Relaxed structures from a DFT study of the etch step *MoOCl3 + *Cl → MoOCl4(g) (the Mo is an adatom, and takes Cl from the terrace) on Mo(110) with 3.6 Cl per nm² on its terrace

They can include metastable forms and reference structures, such as a clean host or a free molecule. Learned potentials proposed many of the starting structures, and made any amorphous part.

A slab (Cl7Mo65O), relaxed in r2SCAN+rVV10 with the first 32 atoms held:
73
Lattice="10.8912 0 0 -3.6304 10.2683 0 0 0 22.5" pbc="T T F"
Mo 0.908 1.284 6
Mo 3.63 1.284 6
Mo 6.353 1.284 6
Mo 9.076 1.284 6
Mo 0 3.851 6
Mo 2.723 3.851 6
Mo 5.446 3.851 6
Mo 8.168 3.851 6
Mo -0.908 6.418 6
Mo 1.815 6.418 6
Mo 4.538 6.418 6
Mo 7.261 6.418 6
Mo -1.815 8.985 6
Mo 0.908 8.985 6
Mo 3.63 8.985 6
Mo 6.353 8.985 6
Mo 0 0 8.223
Mo 2.723 0 8.223
Mo 5.446 0 8.223
Mo 8.168 0 8.223
Mo -0.908 2.567 8.223
Mo 1.815 2.567 8.223
Mo 4.538 2.567 8.223
Mo 7.261 2.567 8.223
Mo -1.815 5.134 8.223
Mo 0.908 5.134 8.223
Mo 3.63 5.134 8.223
Mo 6.353 5.134 8.223
Mo -2.723 7.701 8.223
Mo 0 7.701 8.223
Mo 2.723 7.701 8.223
Mo 5.446 7.701 8.223
Mo 3.616 1.297 10.401
Mo 5.412 3.833 10.44
Mo 8.189 3.84 10.437
Mo -0.898 6.425 10.438
Mo 1.815 6.405 10.433
Mo 7.26 6.452 10.414
Mo 6.339 9.01 10.431
Mo 0.895 1.301 10.485
Mo 6.351 1.276 10.483
Mo 9.066 1.289 10.457
Mo 2.717 3.84 10.454
Mo -0.005 3.86 10.465
Mo 4.548 6.424 10.468
Mo -1.815 9.003 10.455
Mo 0.914 8.978 10.466
Mo 3.638 8.962 10.472
Mo 5.339 0.065 12.541
Mo 6.441 5.157 12.526
Mo -2.73 7.783 12.528
Mo 2.703 0.024 12.623
Mo 1.928 2.494 12.605
Mo 7.227 2.567 12.59
Mo 3.637 5.141 12.629
Mo 9.062 5.085 12.628
Mo 0.814 5.174 12.583
Mo 0.05 7.635 12.602
Mo 7.235 10.244 12.58
Mo 4.502 2.628 12.719
Mo 9.861 2.587 12.682
Mo 2.669 7.688 12.676
Mo 4.554 10.201 12.675
Mo 5.474 7.71 12.84
Cl 0.65 3.467 14.484
Cl -1.192 8.595 14.53
Cl 2.889 9.478 14.513
Cl 9.656 0.81 14.58
Mo 5.299 5.385 14.613
O 5.472 7.32 14.679
Cl 7.829 5.401 14.811
Cl 5.737 2.788 14.908
Cl 2.884 5.926 14.869

A slab (Cl7Mo65O), relaxed in r2SCAN+rVV10 with the first 32 atoms held:
73
Lattice="10.8912 0 0 -3.6304 10.2683 0 0 0 22.5" pbc="T T F"
Mo 0.908 1.284 6
Mo 3.63 1.284 6
Mo 6.353 1.284 6
Mo 9.076 1.284 6
Mo 0 3.851 6
Mo 2.723 3.851 6
Mo 5.446 3.851 6
Mo 8.168 3.851 6
Mo -0.908 6.418 6
Mo 1.815 6.418 6
Mo 4.538 6.418 6
Mo 7.261 6.418 6
Mo -1.815 8.985 6
Mo 0.908 8.985 6
Mo 3.63 8.985 6
Mo 6.353 8.985 6
Mo 0 0 8.223
Mo 2.723 0 8.223
Mo 5.446 0 8.223
Mo 8.168 0 8.223
Mo -0.908 2.567 8.223
Mo 1.815 2.567 8.223
Mo 4.538 2.567 8.223
Mo 7.261 2.567 8.223
Mo -1.815 5.134 8.223
Mo 0.908 5.134 8.223
Mo 3.63 5.134 8.223
Mo 6.353 5.134 8.223
Mo -2.723 7.701 8.223
Mo 0 7.701 8.223
Mo 2.723 7.701 8.223
Mo 5.446 7.701 8.223
Mo 3.622 1.296 10.399
Mo 9.079 1.28 10.44
Mo 5.403 3.845 10.437
Mo 8.187 3.837 10.439
Mo -0.901 6.427 10.435
Mo 1.808 6.412 10.43
Mo 7.25 6.441 10.418
Mo 6.343 9.006 10.431
Mo 0.897 1.3 10.486
Mo 6.343 1.281 10.478
Mo 2.724 3.836 10.46
Mo -0.001 3.862 10.465
Mo 4.546 6.427 10.472
Mo -1.815 9 10.452
Mo 0.914 8.984 10.47
Mo 3.638 8.967 10.48
Mo 7.257 2.573 12.506
Mo -2.737 7.763 12.527
Mo 2.703 0.012 12.621
Mo 5.336 0.105 12.573
Mo 1.926 2.486 12.594
Mo 6.418 5.132 12.561
Mo 9.045 5.086 12.62
Mo 0.805 5.177 12.586
Mo 3.62 5.169 12.604
Mo 0.045 7.637 12.611
Mo 7.233 10.243 12.584
Mo 9.898 2.559 12.677
Mo 2.656 7.7 12.683
Mo 4.558 10.213 12.67
Mo 4.519 2.609 12.792
Mo 5.499 7.693 12.863
Cl 0.663 3.459 14.48
Cl -1.231 8.573 14.528
Cl 2.902 9.5 14.515
Cl 9.664 0.805 14.592
Mo 5.167 5.365 14.62
O 5.494 7.292 14.696
Cl 7.691 5.088 14.841
Cl 2.776 6.017 14.819
Cl 4.806 2.948 15.253

A slab (Cl7Mo65O), relaxed in r2SCAN+rVV10 with the first 32 atoms held:
73
Lattice="10.8912 0 0 -3.6304 10.2683 0 0 0 22.5" pbc="T T F"
Mo 0.908 1.284 6
Mo 3.63 1.284 6
Mo 6.353 1.284 6
Mo 9.076 1.284 6
Mo 0 3.851 6
Mo 2.723 3.851 6
Mo 5.446 3.851 6
Mo 8.168 3.851 6
Mo -0.908 6.418 6
Mo 1.815 6.418 6
Mo 4.538 6.418 6
Mo 7.261 6.418 6
Mo -1.815 8.985 6
Mo 0.908 8.985 6
Mo 3.63 8.985 6
Mo 6.353 8.985 6
Mo 0 0 8.223
Mo 2.723 0 8.223
Mo 5.446 0 8.223
Mo 8.168 0 8.223
Mo -0.908 2.567 8.223
Mo 1.815 2.567 8.223
Mo 4.538 2.567 8.223
Mo 7.261 2.567 8.223
Mo -1.815 5.134 8.223
Mo 0.908 5.134 8.223
Mo 3.63 5.134 8.223
Mo 6.353 5.134 8.223
Mo -2.723 7.701 8.223
Mo 0 7.701 8.223
Mo 2.723 7.701 8.223
Mo 5.446 7.701 8.223
Mo 3.649 1.29 10.425
Mo 2.697 3.838 10.401
Mo 1.824 6.4 10.443
Mo 4.529 6.426 10.432
Mo 7.224 6.435 10.439
Mo 6.361 8.983 10.386
Mo 0.908 1.282 10.463
Mo 6.365 1.284 10.465
Mo 9.069 1.292 10.457
Mo -0.004 3.846 10.504
Mo 5.443 3.863 10.45
Mo 8.167 3.867 10.461
Mo -0.901 6.409 10.476
Mo -1.808 8.978 10.459
Mo 0.908 8.97 10.458
Mo 3.651 8.987 10.465
Mo 10.85 0.045 12.509
Mo 5.422 0.04 12.614
Mo 1.884 2.468 12.556
Mo 4.491 2.557 12.559
Mo 7.224 2.556 12.606
Mo 3.608 5.07 12.553
Mo 8.967 5.202 12.554
Mo 0.081 7.637 12.614
Mo 5.523 7.738 12.631
Mo -2.688 7.752 12.613
Mo 4.603 10.259 12.595
Mo -0.917 2.604 12.713
Mo 6.326 5.098 12.731
Mo 0.904 5.16 12.719
Mo -0.816 10.22 12.658
Mo 2.691 7.742 12.762
Cl 6.913 0.871 14.531
Cl 0.546 1.461 14.512
Cl -0.807 4.439 14.569
Mo 4.349 6.433 14.642
Cl -1.164 8.528 14.576
O 2.902 7.613 14.7
Cl 2.562 4.668 14.822
Cl 5.907 8.242 15.047
Cl 6.196 4.891 15.249

A slab (Cl7Mo65O, net moment 0.7 μB), relaxed in r2SCAN+rVV10 with the first 32 atoms held:
73
Lattice="10.8912 0 0 -3.6304 10.2683 0 0 0 22.5" pbc="T T F"
Mo 0.908 1.284 6
Mo 3.63 1.284 6
Mo 6.353 1.284 6
Mo 9.076 1.284 6
Mo 0 3.851 6
Mo 2.723 3.851 6
Mo 5.446 3.851 6
Mo 8.168 3.851 6
Mo -0.908 6.418 6
Mo 1.815 6.418 6
Mo 4.538 6.418 6
Mo 7.261 6.418 6
Mo -1.815 8.985 6
Mo 0.908 8.985 6
Mo 3.63 8.985 6
Mo 6.353 8.985 6
Mo 0 0 8.223
Mo 2.723 0 8.223
Mo 5.446 0 8.223
Mo 8.168 0 8.223
Mo -0.908 2.567 8.223
Mo 1.815 2.567 8.223
Mo 4.538 2.567 8.223
Mo 7.261 2.567 8.223
Mo -1.815 5.134 8.223
Mo 0.908 5.134 8.223
Mo 3.63 5.134 8.223
Mo 6.353 5.134 8.223
Mo -2.723 7.701 8.223
Mo 0 7.701 8.223
Mo 2.723 7.701 8.223
Mo 5.446 7.701 8.223
Mo 3.622 1.296 10.4
Mo 9.079 1.28 10.44
Mo 5.405 3.845 10.439
Mo 8.188 3.836 10.438
Mo -0.902 6.427 10.435
Mo 1.807 6.414 10.427
Mo 7.25 6.439 10.419
Mo 6.344 9.005 10.431
Mo 0.898 1.3 10.486
Mo 6.342 1.281 10.477
Mo 2.725 3.836 10.462
Mo -0.001 3.862 10.464
Mo 4.543 6.427 10.473
Mo -1.814 8.999 10.454
Mo 0.915 8.983 10.47
Mo 3.64 8.966 10.481
Mo 7.253 2.574 12.508
Mo -2.734 7.768 12.532
Mo 2.703 0.013 12.623
Mo 5.337 0.104 12.572
Mo 1.926 2.486 12.595
Mo 6.414 5.131 12.558
Mo 9.039 5.087 12.619
Mo 0.808 5.179 12.579
Mo 3.62 5.169 12.597
Mo 0.049 7.636 12.609
Mo 7.236 10.244 12.584
Mo 9.899 2.562 12.678
Mo 2.661 7.695 12.685
Mo 4.56 10.217 12.668
Mo 4.518 2.611 12.797
Mo 5.513 7.693 12.86
Cl 0.659 3.464 14.478
Cl -1.225 8.567 14.529
Cl 2.904 9.494 14.513
Cl 9.665 0.806 14.591
Mo 5.188 5.39 14.663
O 5.497 7.316 14.703
Cl 2.795 6.006 14.829
Cl 7.692 5.091 14.852
Cl 4.797 2.97 15.259

A slab (Cl3Mo64), relaxed in r2SCAN+rVV10 with the first 32 atoms held:
67
Lattice="10.8912 0 0 -3.6304 10.2683 0 0 0 22.5" pbc="T T F"
Mo 0.908 1.284 6
Mo 3.63 1.284 6
Mo 6.353 1.284 6
Mo 9.076 1.284 6
Mo 0 3.851 6
Mo 2.723 3.851 6
Mo 5.446 3.851 6
Mo 8.168 3.851 6
Mo -0.908 6.418 6
Mo 1.815 6.418 6
Mo 4.538 6.418 6
Mo 7.261 6.418 6
Mo -1.815 8.985 6
Mo 0.908 8.985 6
Mo 3.63 8.985 6
Mo 6.353 8.985 6
Mo 0 0 8.223
Mo 2.723 0 8.223
Mo 5.446 0 8.223
Mo 8.168 0 8.223
Mo -0.908 2.567 8.223
Mo 1.815 2.567 8.223
Mo 4.538 2.567 8.223
Mo 7.261 2.567 8.223
Mo -1.815 5.134 8.223
Mo 0.908 5.134 8.223
Mo 3.63 5.134 8.223
Mo 6.353 5.134 8.223
Mo -2.723 7.701 8.223
Mo 0 7.701 8.223
Mo 2.723 7.701 8.223
Mo 5.446 7.701 8.223
Mo 3.628 1.296 10.427
Mo 5.446 3.845 10.442
Mo 1.812 6.435 10.433
Mo 7.246 6.416 10.426
Mo 3.613 8.977 10.431
Mo 0.896 1.298 10.485
Mo 6.353 1.277 10.456
Mo 9.065 1.28 10.46
Mo 8.174 3.849 10.464
Mo 0.005 3.861 10.456
Mo 2.717 3.855 10.466
Mo -0.911 6.43 10.465
Mo 4.538 6.416 10.459
Mo -1.811 8.986 10.458
Mo 0.894 8.99 10.467
Mo 6.349 8.984 10.464
Mo 2.683 0.033 12.633
Mo 5.474 0.014 12.568
Mo 8.133 0.016 12.612
Mo 1.909 2.5 12.619
Mo 4.534 2.574 12.589
Mo 7.2 2.628 12.585
Mo 3.642 5.145 12.561
Mo 6.349 5.141 12.599
Mo 0.858 5.168 12.617
Mo 9 5.15 12.56
Mo 0.074 7.629 12.631
Mo 2.711 7.715 12.575
Mo 5.458 7.698 12.566
Mo 8.129 7.727 12.632
Mo 7.263 10.245 12.588
Mo 9.935 2.619 12.7
Cl 9.558 0.798 14.535
Cl 0.67 3.519 14.522
Cl -1.246 8.576 14.525

A slab (Cl7Mo65O, net moment 0.4 μB), relaxed in r2SCAN+rVV10 with the first 32 atoms held:
73
Lattice="10.8912 0 0 -3.6304 10.2683 0 0 0 22.5" pbc="T T F"
Mo 0.908 1.284 6
Mo 3.63 1.284 6
Mo 6.353 1.284 6
Mo 9.076 1.284 6
Mo 0 3.851 6
Mo 2.723 3.851 6
Mo 5.446 3.851 6
Mo 8.168 3.851 6
Mo -0.908 6.418 6
Mo 1.815 6.418 6
Mo 4.538 6.418 6
Mo 7.261 6.418 6
Mo -1.815 8.985 6
Mo 0.908 8.985 6
Mo 3.63 8.985 6
Mo 6.353 8.985 6
Mo 0 0 8.223
Mo 2.723 0 8.223
Mo 5.446 0 8.223
Mo 8.168 0 8.223
Mo -0.908 2.567 8.223
Mo 1.815 2.567 8.223
Mo 4.538 2.567 8.223
Mo 7.261 2.567 8.223
Mo -1.815 5.134 8.223
Mo 0.908 5.134 8.223
Mo 3.63 5.134 8.223
Mo 6.353 5.134 8.223
Mo -2.723 7.701 8.223
Mo 0 7.701 8.223
Mo 2.723 7.701 8.223
Mo 5.446 7.701 8.223
Mo 0.894 1.27 10.439
Mo 3.62 1.307 10.446
Mo 6.362 1.271 10.431
Mo 9.084 1.286 10.416
Mo 8.172 3.866 10.45
Mo -0.896 6.431 10.441
Mo 1.793 6.413 10.438
Mo 7.266 6.414 10.433
Mo 0.898 8.983 10.445
Mo 6.338 8.955 10.446
Mo 0.017 3.836 10.465
Mo 2.749 3.848 10.497
Mo 5.459 3.887 10.478
Mo 4.545 6.418 10.473
Mo -1.813 8.987 10.465
Mo 3.618 8.982 10.464
Mo 8.123 0.026 12.596
Mo 10.865 0.016 12.559
Mo 5.43 0.059 12.634
Mo 4.641 2.509 12.637
Mo 7.4 2.484 12.564
Mo 9.975 2.569 12.602
Mo -1.8 5.096 12.584
Mo 0.836 5.184 12.642
Mo 5.558 7.637 12.619
Mo 0.062 7.672 12.622
Mo 8.129 7.744 12.606
Mo 2.663 7.757 12.584
Mo -0.874 10.234 12.581
Mo 3.544 5.141 12.652
Mo 6.293 5.17 12.741
Mo 1.84 2.522 12.795
O 4.824 4.188 13.946
Cl 0.17 1.544 14.531
Cl 7.754 4.169 14.538
Cl -1.249 8.561 14.533
Cl 4.214 8.599 14.489
Mo 3.198 3.242 14.733
Cl 4.83 1.264 14.887
Cl 2.157 5.459 14.862
Cl 2.305 2.556 16.748

A slab (Cl7Mo65O), relaxed in r2SCAN+rVV10 with the first 32 atoms held:
73
Lattice="10.8912 0 0 -3.6304 10.2683 0 0 0 22.5" pbc="T T F"
Mo 0.908 1.284 6
Mo 3.63 1.284 6
Mo 6.353 1.284 6
Mo 9.076 1.284 6
Mo 0 3.851 6
Mo 2.723 3.851 6
Mo 5.446 3.851 6
Mo 8.168 3.851 6
Mo -0.908 6.418 6
Mo 1.815 6.418 6
Mo 4.538 6.418 6
Mo 7.261 6.418 6
Mo -1.815 8.985 6
Mo 0.908 8.985 6
Mo 3.63 8.985 6
Mo 6.353 8.985 6
Mo 0 0 8.223
Mo 2.723 0 8.223
Mo 5.446 0 8.223
Mo 8.168 0 8.223
Mo -0.908 2.567 8.223
Mo 1.815 2.567 8.223
Mo 4.538 2.567 8.223
Mo 7.261 2.567 8.223
Mo -1.815 5.134 8.223
Mo 0.908 5.134 8.223
Mo 3.63 5.134 8.223
Mo 6.353 5.134 8.223
Mo -2.723 7.701 8.223
Mo 0 7.701 8.223
Mo 2.723 7.701 8.223
Mo 5.446 7.701 8.223
Mo 0.894 1.25 10.446
Mo 3.624 1.281 10.447
Mo 9.082 1.289 10.394
Mo -0.891 6.432 10.419
Mo 1.812 6.402 10.428
Mo 7.287 6.394 10.429
Mo -1.823 8.974 10.443
Mo 6.349 1.269 10.473
Mo -0.003 3.839 10.455
Mo 2.753 3.851 10.459
Mo 5.457 3.874 10.488
Mo 8.179 3.851 10.468
Mo 4.563 6.426 10.456
Mo 0.91 9.003 10.487
Mo 3.613 8.997 10.461
Mo 6.354 8.974 10.467
Mo 10.784 0.01 12.549
Mo 5.529 7.633 12.536
Mo 0.012 7.664 12.538
Mo 8.18 0.006 12.622
Mo 1.761 2.523 12.588
Mo 7.432 2.502 12.555
Mo -1.797 5.158 12.592
Mo 0.909 5.171 12.605
Mo 3.62 5.178 12.633
Mo -2.68 7.672 12.617
Mo 2.734 7.706 12.64
Mo 5.416 0.032 12.691
Mo -0.838 2.559 12.701
Mo 4.562 2.576 12.677
Mo -0.853 10.247 12.694
Mo 6.339 5.146 12.755
O 4.861 4.23 13.973
Cl 7.827 4.126 14.535
Cl -2.506 9.351 14.497
Mo 2.963 3.495 14.577
Cl 3.264 9.323 14.557
Cl 4.08 1.002 14.714
Cl 2.188 5.826 14.749
Cl 0.55 2.554 14.897
Cl 3.311 3.388 16.906

A slab (Cl7Mo65O), relaxed in r2SCAN+rVV10 with the first 32 atoms held:
73
Lattice="10.8912 0 0 -3.6304 10.2683 0 0 0 22.5" pbc="T T F"
Mo 0.908 1.284 6
Mo 3.63 1.284 6
Mo 6.353 1.284 6
Mo 9.076 1.284 6
Mo 0 3.851 6
Mo 2.723 3.851 6
Mo 5.446 3.851 6
Mo 8.168 3.851 6
Mo -0.908 6.418 6
Mo 1.815 6.418 6
Mo 4.538 6.418 6
Mo 7.261 6.418 6
Mo -1.815 8.985 6
Mo 0.908 8.985 6
Mo 3.63 8.985 6
Mo 6.353 8.985 6
Mo 0 0 8.223
Mo 2.723 0 8.223
Mo 5.446 0 8.223
Mo 8.168 0 8.223
Mo -0.908 2.567 8.223
Mo 1.815 2.567 8.223
Mo 4.538 2.567 8.223
Mo 7.261 2.567 8.223
Mo -1.815 5.134 8.223
Mo 0.908 5.134 8.223
Mo 3.63 5.134 8.223
Mo 6.353 5.134 8.223
Mo -2.723 7.701 8.223
Mo 0 7.701 8.223
Mo 2.723 7.701 8.223
Mo 5.446 7.701 8.223
Mo 0.886 1.27 10.408
Mo 3.617 1.28 10.443
Mo 9.083 1.285 10.41
Mo -0.889 6.434 10.421
Mo 1.813 6.4 10.435
Mo 4.546 6.417 10.432
Mo -1.828 8.973 10.435
Mo 6.347 1.267 10.466
Mo -0.005 3.841 10.456
Mo 2.747 3.851 10.461
Mo 5.455 3.876 10.487
Mo 8.178 3.855 10.464
Mo 7.28 6.414 10.456
Mo 0.912 8.99 10.469
Mo 3.619 8.987 10.475
Mo 6.351 8.981 10.469
Mo -0.029 7.718 12.544
Mo 8.111 0.053 12.621
Mo 1.746 2.502 12.578
Mo 7.422 2.507 12.575
Mo -1.801 5.139 12.596
Mo 0.893 5.182 12.615
Mo 3.606 5.19 12.637
Mo 5.533 7.646 12.58
Mo -2.662 7.657 12.621
Mo 2.765 7.733 12.625
Mo 7.221 10.248 12.561
Mo -0.869 10.26 12.591
Mo 5.413 0.049 12.699
Mo -0.856 2.538 12.678
Mo 4.566 2.576 12.666
Mo 6.323 5.136 12.735
O 4.826 4.221 13.975
Cl 7.794 4.142 14.536
Cl 6.94 8.62 14.531
Mo 2.944 3.449 14.568
Cl 3.197 9.342 14.582
Cl 3.931 0.949 14.686
Cl 2.151 5.771 14.762
Cl 0.517 2.446 14.866
Cl 3.256 3.322 16.899
